Relaxed structures from a DFT study of interstitial O next to interstitial O in Y2O3 (Ia-3)

They can include metastable forms and reference structures, such as a clean host or a free molecule. Learned potentials proposed many of the starting structures, and made any amorphous part.

A periodic cell (O98Y64), relaxed in r2SCAN:
162
Lattice="0 -10.6089 -10.6089 10.6089 0 10.6089 -10.6089 -10.6089 0" pbc="T T T"
O -1.62 -11.878 -9.441
O -4.165 -14.295 -9.319
O -6.589 -17.072 -8.973
Y -7.961 -18.575 -7.953
Y -0.345 -10.612 -7.953
Y -4.983 -15.895 -7.94
Y -2.675 -13.249 -7.944
O -6.603 -14.723 -6.902
O -4.048 -11.751 -6.907
O 1.274 -9.458 -6.909
O -6.462 -19.616 -6.582
O -4.165 -17.51 -6.579
O -1.169 -12.219 -6.578
O -8.999 -17.199 -6.462
O -1.607 -9.338 -6.467
O -3.727 -14.617 -6.446
Y -5.332 -13.23 -5.638
Y -0.001 -7.964 -5.645
Y -2.671 -16.24 -5.307
Y -7.968 -15.578 -5.301
Y -2.653 -10.951 -5.298
Y 2.653 -10.268 -5.303
Y -5.302 -18.574 -4.962
Y 0.003 -13.259 -4.963
O -3.692 -19.955 -4.152
O -6.906 -17.193 -4.152
O -1.598 -14.644 -4.153
O -1.168 -17.51 -4.079
O 1.606 -11.878 -4.145
O -3.67 -9.331 -4.143
O -6.467 -14.324 -4.02
O -4.142 -12.225 -4.027
O 1.161 -9.003 -4.031
O -1.161 -6.927 -4.024
O -4.018 -17.093 -3.694
O -9.359 -14.781 -3.694
O 1.282 -14.752 -3.702
O -1.272 -11.77 -3.697
O 4.031 -9.452 -3.698
Y -2.614 -18.593 -2.686
Y -5.623 -15.938 -2.656
Y -0.313 -15.941 -2.676
Y -2.635 -13.273 -2.655
Y 2.649 -13.25 -2.655
Y -4.964 -10.624 -2.651
Y 0.341 -10.608 -2.654
Y 5.647 -10.606 -2.651
Y 2.65 -7.96 -2.658
Y -7.921 -13.347 -2.596
Y -2.661 -7.962 -2.644
Y -0.363 -5.321 -2.632
O -1.262 -20.106 -1.588
O 1.314 -17.077 -1.576
O -4.01 -14.771 -1.612
O 4.024 -11.754 -1.599
O -1.279 -9.451 -1.612
O 1.272 -6.464 -1.619
O -6.519 -11.801 -1.52
O -1.134 -14.333 -1.288
O 1.153 -12.212 -1.275
O -4.159 -9.007 -1.266
O 6.483 -8.994 -1.288
O 4.147 -6.922 -1.289
O -1.178 -3.695 -1.266
O -1.581 -17.216 -1.184
O 3.686 -14.615 -1.153
O -9.445 -12.319 -1.239
O -3.661 -11.898 -1.161
O 1.604 -9.331 -1.161
O -6.875 -14.66 -1.146
O 6.9 -11.881 -1.149
O -1.621 -6.579 -1.143
Y 0.02 -18.581 -0.353
Y -5.268 -13.27 -0.331
Y 5.285 -13.246 -0.324
Y -0.006 -7.958 -0.348
Y 2.659 -16.226 0.031
Y -2.628 -15.591 -0.015
Y -7.934 -10.983 0.009
Y 2.641 -10.945 0.004
Y -2.654 -10.268 -0.009
Y 7.948 -10.264 0.01
Y 2.655 -5.654 -0.012
Y -2.67 -4.954 0.014
Y -0.001 -13.264 0.339
Y 5.318 -7.952 0.326
Y -5.295 -7.955 0.369
Y -0.021 -2.667 0.376
O -6.923 -9.34 1.146
O 3.707 -9.322 1.139
O 6.931 -6.587 1.149
O 1.61 -14.627 1.177
O -1.613 -11.888 1.151
O 1.153 -6.893 1.241
O -3.721 -6.564 1.164
O 1.613 -4.028 1.151
O 1.164 -17.531 1.273
O -4.122 -14.325 1.274
O -6.448 -12.232 1.298
O 4.126 -12.208 1.293
O -1.175 -8.992 1.261
O 9.459 -9.001 1.273
O -1.269 -14.763 1.6
O 1.257 -11.768 1.604
O -4.041 -9.454 1.604
O 6.578 -9.445 1.607
O 4.048 -6.444 1.574
O -1.299 -4.127 1.611
O 1.276 -1.163 1.611
Y 0.342 -15.93 2.644
Y -2.656 -13.267 2.639
Y -0.364 -10.602 2.64
Y 4.952 -10.588 2.647
Y -2.688 -7.952 2.631
Y 7.964 -7.961 2.647
Y 2.652 -7.915 2.611
Y 0.349 -5.269 2.623
Y 5.66 -5.307 2.645
Y 2.621 -13.232 2.679
Y -5.648 -10.617 2.659
Y 2.66 -2.656 2.661
O 1.26 -9.393 3.585
O -1.32 -6.416 3.638
O -4.028 -11.771 3.695
O 9.34 -6.471 3.697
O 4.04 -4.153 3.698
O 1.127 -14.335 4.03
O -1.175 -12.233 4.026
O 4.148 -8.95 4.014
O 6.474 -6.912 4.018
O 1.612 -6.502 4.043
O 1.159 -3.671 4.024
O -1.665 -9.339 4.089
O 6.926 -4.034 4.145
O 3.673 -11.824 4.154
O 3.698 -1.277 4.151
Y -0.066 -7.876 4.813
Y 5.308 -2.655 4.957
Y 2.664 -10.135 5.237
Y -2.646 -10.957 5.302
Y 7.947 -5.678 5.297
Y 2.651 -4.973 5.304
Y -0.119 -13.377 5.616
Y 5.319 -7.931 5.665
O 1.461 -11.991 6.239
O 1.583 -8.262 6.248
O 0.626 -9.38 6.361
O 3.732 -6.538 6.5
O 8.95 -4.073 6.48
O 4.146 -3.671 6.579
O 6.454 -1.607 6.58
O -1.302 -11.841 6.926
O 4.123 -9.356 6.943
O 6.586 -6.452 6.924
O 2.438 -11.322 7.103
Y 4.97 -5.263 7.956
Y 7.917 -2.666 7.974
Y 0.291 -10.762 8.068
Y 2.804 -7.94 8.09
O 6.564 -4.134 9.03
O 1.605 -9.369 9.407
O 4.207 -6.848 9.384

A periodic cell (O98Y64, charge -2), relaxed in r2SCAN:
162
Lattice="0 -10.6089 -10.6089 10.6089 0 10.6089 -10.6089 -10.6089 0" pbc="T T T"
O -1.605 -11.876 -9.45
O -4.148 -14.282 -9.333
O -6.593 -17.063 -8.993
Y -7.949 -18.57 -7.959
Y -5.007 -15.855 -7.956
Y -2.647 -13.255 -7.958
Y -0.344 -10.608 -7.957
O -6.602 -14.71 -6.875
O -3.964 -11.749 -6.925
O 1.284 -9.468 -6.926
O -6.446 -19.614 -6.574
O -1.14 -12.219 -6.582
O -4.213 -17.462 -6.54
O -8.972 -17.249 -6.454
O -3.681 -14.628 -6.472
O -1.6 -9.34 -6.467
Y 0.005 -7.958 -5.658
Y -5.276 -13.255 -5.623
Y -2.663 -16.225 -5.277
Y -7.956 -15.582 -5.304
Y -2.642 -10.946 -5.302
Y 2.655 -10.266 -5.316
Y 0.003 -13.258 -4.964
Y -5.314 -18.563 -4.936
O 1.621 -11.886 -4.169
O -3.698 -9.327 -4.159
O -3.702 -19.936 -4.146
O -6.888 -17.186 -4.141
O -1.612 -14.622 -4.141
O 1.176 -8.994 -4.054
O -1.149 -6.904 -4.06
O -1.175 -17.502 -4.021
O -6.438 -14.308 -4.001
O -4.118 -12.202 -4.008
O -4.024 -17.07 -3.675
O 1.267 -14.755 -3.702
O -9.302 -14.705 -3.699
O -1.255 -11.765 -3.707
O 4.037 -9.457 -3.701
Y -2.643 -18.572 -2.653
Y 2.649 -13.263 -2.656
Y 0.362 -10.6 -2.671
Y -2.651 -7.934 -2.667
Y 2.676 -7.948 -2.677
Y -0.349 -5.24 -2.714
Y -5.633 -15.899 -2.64
Y -0.345 -15.914 -2.648
Y -7.937 -13.263 -2.603
Y -2.632 -13.23 -2.634
Y -4.958 -10.582 -2.647
Y 5.652 -10.617 -2.647
O -1.255 -9.425 -1.681
O 1.314 -6.415 -1.673
O -1.28 -20.046 -1.588
O 1.272 -17.065 -1.606
O -4.012 -14.729 -1.618
O -6.545 -11.755 -1.564
O 4.033 -11.778 -1.626
O -1.159 -14.317 -1.283
O 1.144 -12.23 -1.329
O -4.125 -8.982 -1.264
O 6.462 -9 -1.28
O 4.159 -6.912 -1.283
O -1.608 -6.496 -1.266
O -1.16 -3.663 -1.274
O -1.611 -17.189 -1.157
O 3.689 -14.636 -1.159
O -9.434 -12.222 -1.2
O 6.907 -11.879 -1.153
O 1.656 -9.326 -1.228
O -6.861 -14.637 -1.117
O -3.651 -11.848 -1.137
Y 0.062 -7.881 -0.472
Y 0.005 -18.563 -0.345
Y -5.276 -13.238 -0.336
Y 5.285 -13.25 -0.325
Y 2.642 -16.238 0.016
Y -2.655 -15.574 -0.001
Y -7.95 -10.955 0.015
Y 2.649 -10.944 -0.017
Y 7.957 -10.263 0
Y -2.577 -10.236 0.027
Y 2.67 -5.632 -0.007
Y -2.656 -4.975 -0.007
Y -0.003 -13.263 0.334
Y -5.293 -7.951 0.346
Y 5.303 -7.959 0.34
Y -0.004 -2.651 0.356
O -1.604 -8.229 0.93
O -0.668 -9.361 1.127
O 3.701 -9.32 1.14
O 1.583 -14.632 1.184
O -1.631 -11.933 1.2
O -6.897 -9.334 1.158
O 1.168 -6.873 1.219
O 6.917 -6.589 1.155
O -3.75 -6.547 1.198
O 1.603 -4.028 1.157
O 1.174 -17.547 1.267
O -4.18 -14.342 1.262
O -6.467 -12.23 1.285
O 4.122 -12.191 1.291
O 9.457 -8.997 1.277
O 1.254 -11.763 1.441
O -1.298 -14.784 1.599
O -4.023 -9.477 1.645
O 6.59 -9.446 1.595
O 4.037 -6.447 1.582
O -1.285 -4.151 1.599
O 1.278 -1.158 1.632
Y 0.336 -15.938 2.64
Y -2.698 -13.278 2.641
Y 2.638 -7.941 2.629
Y 0.322 -5.32 2.63
Y -5.661 -10.624 2.653
Y 4.979 -10.609 2.655
Y 7.953 -7.96 2.655
Y 5.638 -5.323 2.653
Y 2.64 -2.663 2.653
Y 2.507 -13.114 2.821
Y -2.78 -7.946 2.79
Y -0.187 -10.832 2.881
O 1.235 -9.256 3.647
O -4.096 -11.787 3.702
O -1.319 -6.456 3.723
O 9.326 -6.484 3.688
O 4.01 -4.157 3.693
O 4.114 -8.991 4.005
O 6.455 -6.935 4.02
O 1.138 -3.696 4.018
O 1.119 -14.508 4.062
O -1.381 -12.345 4.103
O 1.242 -11.854 4.141
O -1.617 -9.37 4.123
O 1.587 -6.529 4.125
O 6.861 -4.058 4.145
O 3.671 -1.287 4.147
O 3.9 -11.845 4.188
Y -0.007 -7.941 4.943
Y 5.286 -2.668 4.959
Y 2.527 -10.373 5.201
Y -2.684 -10.988 5.304
Y 7.957 -5.638 5.298
Y 2.636 -4.961 5.299
Y 0.136 -13.134 5.564
Y 5.265 -7.984 5.637
O 3.676 -6.578 6.459
O 8.981 -4.024 6.46
O 1.12 -8.996 6.575
O 4.136 -3.705 6.579
O 6.446 -1.615 6.584
O 1.707 -11.828 6.71
O -1.26 -11.736 6.92
O 4.034 -9.443 6.929
O 6.562 -6.458 6.894
Y 2.652 -7.982 7.933
Y 7.977 -2.654 7.939
Y 0.362 -10.615 7.992
Y 4.956 -5.309 7.958
O 6.571 -4.143 9.006
O 4.145 -6.913 9.339
O 1.615 -9.329 9.469
